Relaxed structures: P42/mnm RuO2(101) on C2/c CaAl4O7(100)

2 cells of RuO2(101) on 1 of CaAl4O7(100), with [10-1] along [001]; the film is strained by −0.1% and −0.8% in the plane and +0.5% along its normal. The learned potential PET-MAD placed the film on the substrate, for up to three pairs of terminations. DFT then relaxed up to 6 Å on each side of the interface, with the rest of the substrate held and the rest of the film rigid, and the same atoms of each slab alone.

The strained slab of P42/mnm RuO2(101) alone (40 O and 20 Ru atoms), relaxed in r2SCAN+rVV10:
60
Lattice="5.441 0 0 0 8.8619 0 0 0 25.6" pbc="T T F"
O 1.241 3.34 6.968
O 3.96 3.681 6.968
O 1.241 7.772 6.968
O 3.96 8.113 6.968
Ru 2.471 0.072 7.711
Ru 5.192 2.522 7.711
Ru 2.471 4.503 7.711
Ru 5.192 6.952 7.711
O 0.838 1.083 8.47
O 3.559 1.509 8.47
O 0.838 5.514 8.47
O 3.559 5.941 8.47
O 4.962 3.274 9.466
O 2.242 3.751 9.466
O 4.962 7.705 9.466
O 2.242 8.182 9.466
Ru 0.655 0.205 10.233
Ru 3.376 2.388 10.232
Ru 0.655 4.636 10.233
Ru 3.376 6.819 10.232
O 4.495 1.049 11.032
O 1.774 1.544 11.032
O 4.495 5.48 11.032
O 1.774 5.975 11.032
O 3.213 3.265 12.013
O 0.493 3.76 12.014
O 3.213 7.696 12.013
O 0.493 8.19 12.014
Ru 4.331 0.187 12.801
Ru 1.611 2.404 12.803
Ru 4.331 4.618 12.801
Ru 1.611 6.835 12.803
O 2.725 1.04 13.585
O 0.017 1.556 13.583
O 2.725 5.471 13.585
O 0.017 5.987 13.583
O 1.438 3.259 14.571
O 4.157 3.764 14.569
O 1.438 7.69 14.571
O 4.157 8.195 14.569
Ru 2.561 0.169 15.37
Ru 5.283 2.427 15.37
Ru 2.561 4.6 15.37
Ru 5.283 6.858 15.37
O 0.966 1.049 16.133
O 3.686 1.544 16.134
O 0.966 5.48 16.133
O 3.686 5.975 16.134
O 5.119 3.301 17.135
O 2.398 3.721 17.134
O 5.119 7.732 17.135
O 2.398 8.152 17.134
Ru 0.778 0.3 17.892
Ru 3.498 2.291 17.897
Ru 0.778 4.731 17.892
Ru 3.498 6.722 17.897
O 4.727 1.124 18.638
O 2.005 1.475 18.641
O 4.727 5.555 18.638
O 2.005 5.906 18.641
